Relaxed crystal structures

Pr2MgO4 (Cmce), relaxed in r2SCAN:
{"group": "Cmce", "cell": {"a": 5.441, "b": 12.338, "c": 5.572}, "sites": [["Pr", "8f", 0, 0.363, 0.0126], ["Mg", "4a", 0, 0, 0], ["O", "8e", 0.25, 0.0145, 0.25], ["O", "8f", 0, 0.1771, 0.9422]]}

Pr2MgO4 (Cmce), relaxed in PBEsol:
{"group": "Cmce", "cell": {"a": 5.42, "b": 12.263, "c": 5.577}, "sites": [["Pr", "8f", 0, 0.363, 0.0134], ["Mg", "4a", 0, 0, 0], ["O", "8e", 0.25, 0.0155, 0.25], ["O", "8f", 0, 0.1774, 0.939]]}

Pr2ZnO4 (Cmce), relaxed in r2SCAN:
{"group": "Cmce", "cell": {"a": 5.433, "b": 12.438, "c": 5.681}, "sites": [["Pr", "8f", 0, 0.3626, 0.0164], ["Zn", "4a", 0, 0, 0], ["O", "8e", 0.25, 0.0186, 0.25], ["O", "8f", 0, 0.1817, 0.9284]]}

Sr3Pr4O9 (R3), relaxed in r2SCAN:
{"group": "R3", "cell": {"a": 6.157, "c": 26.611}, "sites": [["Sr", "3a", 0, 0, 0.98], ["Sr", "3a", 0, 0, 0.4131], ["Sr", "3a", 0, 0, 0.5912], ["Pr", "3a", 0, 0, 0.1553], ["Pr", "3a", 0, 0, 0.2853], ["Pr", "3a", 0, 0, 0.7205], ["Pr", "3a", 0, 0, 0.8473], ["O", "9b", 0.3843, 0.0043, 0.0024], ["O", "9b", 0.3565, 0.3079, 0.1164], ["O", "9b", 0.3274, 0.2779, 0.2295]]}

Pr2MgO4 (Pbam), relaxed in r2SCAN:
{"group": "Pbam", "cell": {"a": 5.954, "b": 9.444, "c": 3.51}, "sites": [["Pr", "4h", 0.0926, 0.3215, 0.5], ["Mg", "2a", 0, 0, 0], ["O", "4h", 0.2441, 0.0515, 0.5], ["O", "4g", 0.3787, 0.3026, 0]]}
